Relaxed surfaces of Mo5Ge3 (I4/mcm)

Miller indices refer to the conventional cell with roughly a = 9.8 Å, c = 4.9 Å. A slab's termination, or an adsorbate's site, needn't be the most stable one. Unless it was free, the lattice is the bulk crystal's, which may come from another functional.

A (110) slab (24 Ge and 40 Mo atoms), relaxed in PBEsol:
64
Lattice="7.3533 0 0 -3.3056 9.2899 0 0 0 28.4356" pbc="T T F"
Ge -0.394 1.207 7.39
Ge -2.797 8.047 7.405
Ge 3.301 1.158 8.191
Ge 1.558 5.821 8.177
Mo 2.11 8.583 8.442
Mo 1.161 3.001 8.496
Mo -0.407 7.757 8.509
Mo 3.485 3.874 8.561
Mo 1.062 0.372 9.45
Mo 5.501 1.978 9.435
Mo 3.832 6.553 9.415
Mo -0.612 5.017 9.488
Mo 3.658 0.011 10.717
Mo 2.847 2.3 10.747
Mo 2.037 4.668 10.732
Mo 1.223 6.953 10.71
Ge 0.227 2.712 10.797
Ge 4.659 4.253 10.754
Ge -1.434 7.317 10.753
Ge 2.996 8.922 10.76
Mo 0.995 0.352 12.123
Mo 5.517 1.964 12.094
Mo -0.638 5.004 12.076
Mo 3.877 6.599 12.083
Ge 3.264 1.151 13.082
Mo 3.69 3.933 13.147
Ge 1.612 5.814 13.07
Mo -0.465 7.678 13.124
Mo 1.169 3.043 13.186
Mo 2.054 8.579 13.157
Ge 6.935 1.165 14.223
Ge 6.104 3.483 14.222
Ge -2.057 5.807 14.214
Ge -2.888 8.125 14.213
Mo 2.879 6.247 15.25
Mo 1.994 0.711 15.279
Mo 4.513 1.612 15.312
Mo 0.357 5.357 15.289
Ge 2.436 3.476 15.365
Ge 0.784 8.139 15.354
Mo -1.469 7.326 16.342
Mo 3.053 8.938 16.313
Mo 0.171 2.691 16.353
Mo 4.685 4.286 16.36
Ge 3.82 6.578 17.639
Ge 1.052 0.367 17.676
Ge 5.482 1.973 17.683
Mo 2.825 2.337 17.725
Mo 2.011 4.621 17.704
Ge -0.612 5.037 17.682
Mo 1.201 6.99 17.689
Mo 0.39 9.279 17.719
Mo 4.66 4.273 18.947
Mo 0.215 2.737 19.02
Mo -1.453 7.312 19.001
Mo 2.986 8.918 18.986
Mo 4.455 1.532 19.927
Mo 0.563 5.416 19.875
Mo 2.887 6.289 19.939
Mo 1.938 0.706 19.994
Ge 0.747 8.132 20.245
Ge 2.49 3.469 20.258
Ge 6.845 1.242 21.03
Ge 4.442 8.083 21.046

A (110) slab (12 Ge and 20 Mo atoms), relaxed in PBEsol with the first 12 atoms held:
32
Lattice="4.9302 0 0 2.4651 6.9278 0 0 0 27.3779" pbc="T T F"
Mo 4.93 1.058 12.092
Mo 4.93 5.87 12.092
Ge 4.93 3.464 13.083
Mo 2.465 2.126 13.16
Mo 2.465 4.802 13.16
Ge 1.233 0 14.218
Ge 3.698 0 14.218
Mo 4.93 2.126 15.275
Mo 4.93 4.802 15.275
Ge 2.465 3.464 15.352
Mo 2.465 1.058 16.344
Mo 2.465 5.87 16.344
Ge 1.233 0 7.346
Ge 3.698 0 7.346
Ge 4.93 3.464 8.221
Mo 2.465 2.139 8.443
Mo 2.465 4.789 8.443
Mo 4.93 1.11 9.438
Mo 4.93 5.818 9.438
Mo 3.718 3.464 10.727
Mo 6.143 3.464 10.727
Ge 2.465 1.13 10.768
Ge 2.465 5.798 10.768
Ge 4.93 1.109 17.67
Mo 1.248 3.464 17.695
Mo 3.683 3.464 17.695
Ge 4.93 5.819 17.67
Mo 2.465 1.118 18.942
Mo 2.465 5.81 18.942
Mo 4.93 2.256 19.887
Mo 4.93 4.672 19.887
Ge 2.465 3.464 20.286

A (100) slab (18 Ge and 30 Mo atoms), relaxed in PBEsol:
48
Lattice="4.9302 0 0 0 9.7974 0 0 0 29.6727" pbc="T T F"
Mo 2.465 0.753 7.705
Mo 0 9.044 7.705
Ge 0 1.853 8.112
Ge 2.465 7.945 8.112
Mo 2.465 2.607 9.303
Mo 0 7.19 9.303
Ge 1.233 4.899 9.713
Ge 3.698 4.899 9.713
Mo 1.233 0 9.941
Mo 3.698 0 9.941
Mo 0 2.64 10.672
Mo 2.465 7.157 10.672
Ge 2.465 1.645 11.633
Ge 0 8.153 11.633
Mo 2.465 4.185 12.123
Mo 0 5.612 12.123
Mo 0 0.774 12.594
Mo 2.465 9.024 12.594
Ge 0 3.267 13.18
Ge 2.465 6.53 13.18
Mo 2.465 2.259 14.094
Mo 0 7.538 14.094
Ge 1.233 0 14.836
Ge 3.698 0 14.836
Mo 1.233 4.899 14.836
Mo 3.698 4.899 14.836
Mo 0 2.259 15.579
Mo 2.465 7.538 15.579
Ge 2.465 3.267 16.492
Ge 0 6.53 16.492
Mo 2.465 0.774 17.079
Mo 0 9.024 17.079
Mo 0 4.185 17.55
Mo 2.465 5.612 17.55
Ge 0 1.645 18.04
Ge 2.465 8.153 18.04
Mo 2.465 2.64 19
Mo 0 7.157 19
Mo 1.233 0 19.732
Mo 3.698 0 19.732
Ge 1.233 4.899 19.96
Ge 3.698 4.899 19.96
Mo 0 2.607 20.37
Mo 2.465 7.19 20.37
Ge 2.465 1.853 21.561
Ge 0 7.945 21.561
Mo 0 0.753 21.968
Mo 2.465 9.044 21.968

A (101) slab (18 Ge and 30 Mo atoms), relaxed in PBEsol:
48
Lattice="7.3533 0 0 0.8264 7.3067 0 0 0 27.1132" pbc="T T F"
Ge 5.626 0.664 7.73
Ge 2.081 1.762 7.729
Mo 1.275 4.271 7.676
Mo 6.32 5.385 7.991
Ge 3.581 5.442 8.12
Mo 4.419 2.989 8.186
Mo 1.413 6.894 8.416
Mo 7 2.639 8.834
Mo 3.582 0.227 9.474
Ge 7.87 4.864 10.044
Mo 2.646 3.434 10.115
Ge 1.311 1.194 10.231
Mo 5.269 4.793 10.156
Mo 7.013 7.279 10.366
Ge 4.893 2.172 10.632
Mo 2.663 5.914 11.011
Mo 7.152 2.835 11.715
Ge 4.925 6.601 12.061
Ge 0.421 0.363 12.438
Mo 2.853 1.511 12.377
Mo 4.505 4.025 12.448
Mo 7.159 5.399 12.582
Ge 1.895 3.902 12.802
Mo 5.337 1.22 13.246
Mo 2.843 6.086 13.867
Ge 6.285 3.405 14.311
Mo 1.02 1.907 14.531
Mo 3.675 3.282 14.666
Mo 5.327 5.796 14.737
Ge 7.759 6.944 14.675
Ge 3.255 0.706 15.052
Mo 1.028 4.471 15.398
Mo 5.517 1.393 16.102
Ge 3.287 5.135 16.481
Mo 1.167 0.027 16.747
Ge 6.869 6.112 16.882
Mo 2.91 2.514 16.957
Mo 5.534 3.873 16.999
Ge 0.31 2.443 17.069
Mo 4.598 7.08 17.639
Mo 1.18 4.668 18.28
Mo 6.767 0.413 18.697
Mo 3.761 4.317 18.927
Ge 4.599 1.865 18.993
Mo 1.859 1.922 19.122
Mo 6.905 3.036 19.437
Ge 6.098 5.545 19.384
Ge 2.554 6.643 19.383

A (001) slab (30 Ge and 50 Mo atoms), relaxed in PBEsol:
80
Lattice="9.7974 0 0 0 9.7974 0 0 0 26.9056" pbc="T T F"
Ge 4.899 4.899 7.27
Mo 0 4.899 7.468
Ge 1.739 3.143 8.226
Ge 8.059 6.654 8.226
Ge 6.581 1.675 8.445
Ge 3.216 8.122 8.445
Mo 7.152 4.25 8.637
Mo 2.645 5.547 8.637
Mo 9.097 2.375 8.688
Mo 0.7 7.422 8.688
Mo 2.32 0.713 8.771
Mo 4.225 2.687 8.754
Mo 5.573 7.11 8.754
Mo 7.477 9.085 8.771
Ge 0 0 9.438
Mo 4.899 0 9.504
Mo 0 4.899 9.726
Ge 4.899 4.899 9.774
Mo 7.54 0.74 10.994
Ge 3.272 1.632 11.021
Mo 0.746 2.27 10.951
Mo 5.66 2.622 11.011
Ge 8.146 3.251 11.016
Mo 2.612 4.131 10.977
Mo 7.186 5.666 10.977
Ge 1.651 6.546 11.016
Mo 4.137 7.175 11.011
Mo 9.051 7.528 10.951
Ge 6.525 8.165 11.021
Mo 2.257 9.057 10.994
Ge 0 0 12.157
Mo 4.899 0 12.152
Mo 0 4.899 12.247
Ge 4.899 4.899 12.226
Mo 2.234 0.742 13.453
Ge 6.536 1.626 13.453
Mo 9.048 2.233 13.453
Mo 4.145 2.638 13.453
Ge 1.646 3.243 13.453
Mo 7.147 4.136 13.453
Mo 2.65 5.661 13.453
Ge 8.151 6.555 13.453
Mo 5.652 7.16 13.453
Mo 0.749 7.564 13.453
Ge 3.261 8.171 13.453
Mo 7.563 9.056 13.453
Ge 0 0 14.749
Mo 0 4.899 14.659
Ge 4.899 4.899 14.68
Mo 4.899 0 14.753
Mo 7.54 0.74 15.912
Ge 3.272 1.632 15.885
Mo 5.66 2.622 15.895
Ge 8.146 3.251 15.889
Mo 2.612 4.131 15.929
Mo 7.186 5.666 15.929
Ge 1.651 6.546 15.889
Mo 4.137 7.175 15.895
Ge 6.525 8.165 15.885
Mo 2.257 9.057 15.912
Mo 0.746 2.27 15.955
Mo 9.051 7.528 15.955
Ge 4.899 4.899 17.132
Mo 0 4.899 17.18
Mo 4.899 0 17.402
Ge 0 0 17.467
Mo 2.32 0.713 18.135
Mo 7.477 9.085 18.135
Mo 9.097 2.375 18.217
Mo 4.225 2.687 18.152
Mo 5.573 7.11 18.152
Mo 0.7 7.422 18.217
Mo 7.152 4.25 18.269
Mo 2.645 5.547 18.269
Ge 6.581 1.675 18.461
Ge 3.216 8.122 18.461
Ge 1.739 3.143 18.679
Ge 8.059 6.654 18.679
Mo 0 4.899 19.438
Ge 4.899 4.899 19.635

A (112) slab (30 Ge and 50 Mo atoms), relaxed in PBEsol:
80
Lattice="7.3533 0 0 0 13.8556 0 0 0 26.1923" pbc="T T F"
Mo 6.026 3.464 7.55
Ge 2.779 10.392 7.663
Ge 4.936 1.05 8.101
Mo 2.573 2.091 8.06
Mo 2.573 4.837 8.06
Ge 4.936 5.878 8.101
Ge 1.089 7.019 8.088
Ge 1.089 13.764 8.088
Mo 3.521 8.031 8.304
Mo 3.521 12.752 8.304
Mo 6.165 7.941 9.121
Mo 6.165 12.842 9.121
Mo 7.117 2.013 9.204
Mo 7.117 4.914 9.204
Ge 7.063 10.392 9.163
Mo 4.562 3.464 9.474
Mo 4.567 10.392 9.486
Mo 1.817 9.049 9.938
Mo 1.817 11.734 9.938
Ge 1.747 3.464 10.12
Mo 2.819 1.109 10.271
Mo 2.819 5.818 10.271
Ge 0.497 0.004 10.742
Ge 0.497 6.923 10.742
Ge 4.087 8.068 10.837
Ge 4.087 12.716 10.837
Mo 5.366 1.08 11.179
Mo 5.366 5.847 11.179
Ge 6.285 3.464 11.513
Mo 6.392 9.061 11.588
Mo 6.392 11.723 11.588
Mo 3.657 3.464 11.919
Mo 3.692 10.392 11.88
Mo 0.98 2.114 12.338
Mo 0.98 4.814 12.338
Ge 1.104 10.392 12.3
Mo 1.983 7.996 12.686
Mo 1.983 12.787 12.686
Ge 3.263 1.134 13.096
Ge 3.263 5.794 13.096
Ge 6.94 6.933 13.096
Ge 6.94 13.85 13.096
Mo 4.543 7.996 13.506
Mo 4.543 12.787 13.506
Mo 5.547 2.114 13.854
Mo 5.547 4.814 13.854
Ge 5.422 10.392 13.892
Mo 2.87 3.464 14.273
Mo 2.835 10.392 14.312
Mo 0.135 9.061 14.604
Mo 0.135 11.723 14.604
Ge 0.242 3.464 14.679
Mo 1.161 1.08 15.014
Mo 1.161 5.847 15.014
Ge 2.44 8.068 15.356
Ge 2.44 12.716 15.356
Ge 6.03 0.004 15.451
Ge 6.03 6.923 15.451
Mo 3.707 1.109 15.921
Mo 3.707 5.818 15.921
Ge 4.78 3.464 16.072
Mo 4.71 9.049 16.255
Mo 4.71 11.734 16.255
Mo 1.965 3.464 16.718
Mo 1.96 10.392 16.706
Mo 6.763 2.013 16.988
Mo 6.763 4.914 16.988
Ge 6.817 10.392 17.029
Mo 0.361 7.941 17.071
Mo 0.361 12.842 17.071
Mo 3.006 8.031 17.889
Mo 3.006 12.752 17.889
Ge 1.591 1.05 18.091
Mo 3.954 2.091 18.132
Mo 3.954 4.837 18.132
Ge 1.591 5.878 18.091
Ge 5.438 7.019 18.105
Ge 5.438 13.764 18.105
Ge 3.748 10.392 18.529
Mo 0.501 3.464 18.643

A (211) slab (24 Ge and 40 Mo atoms), relaxed in PBEsol:
64
Lattice="7.3533 0 0 -2.4792 9.8254 0 0 0 27.7089" pbc="T T F"
Ge 3.275 4.984 7.279
Mo 1.1 3.584 7.74
Ge 6.149 2.292 7.855
Ge -0.956 7.228 7.932
Mo 3.547 2.251 8.144
Mo 5.489 4.839 8.626
Mo 1.288 6.167 8.688
Mo 0.298 9.571 8.829
Mo 3.736 6.838 9.194
Ge -2.171 8.986 9.322
Mo 0.934 1.743 9.374
Mo 5.328 0.366 9.473
Mo 2.9 4.009 9.725
Ge 0.214 4.365 10.105
Mo 5.525 2.897 10.485
Ge 1.642 8.154 10.464
Ge 3.243 1.62 10.671
Mo -0.687 6.984 10.691
Ge 4.651 5.464 11.142
Ge 6.975 0.741 11.4
Mo 2.038 5.705 11.396
Mo 3.887 8.078 11.796
Mo -0.488 9.527 11.793
Mo 1.151 2.893 12.006
Mo 4.533 0.362 12.491
Mo 3.691 3.545 12.611
Mo -0.653 5.058 12.616
Ge 6.108 2.45 13.028
Mo 1.204 7.389 13.002
Ge -1.419 7.664 13.302
Mo 3.866 6.196 13.716
Ge 2.444 1.644 13.822
Ge 1.604 4.944 13.886
Mo 0.182 0.391 13.993
Ge 2.988 8.749 14.407
Ge 5.293 4.137 14.681
Mo 0.364 9.024 14.707
Mo 4.701 1.529 15.093
Mo 0.357 3.043 15.098
Mo -0.485 6.225 15.218
Mo 2.896 3.695 15.703
Mo 2.057 6.886 15.916
Mo 5.035 8.335 15.913
Mo 2.009 0.882 16.313
Ge 4.426 5.847 16.309
Ge 6.75 1.123 16.567
Ge 0.805 4.968 17.038
Mo 2.255 9.429 17.018
Mo 5.876 3.69 17.224
Ge -0.074 8.259 17.245
Ge 3.834 2.223 17.604
Mo 1.148 2.578 17.984
Mo -1.281 6.221 18.236
Mo 3.114 4.844 18.335
Ge 3.74 7.427 18.387
Mo -2.167 9.575 18.515
Mo 1.271 6.843 18.88
Mo 2.76 0.421 19.021
Mo 5.912 1.749 19.082
Mo 0.501 4.336 19.565
Ge 2.525 9.185 19.777
Ge 5.252 4.295 19.854
Mo 2.948 3.004 19.969
Ge 0.773 1.604 20.429
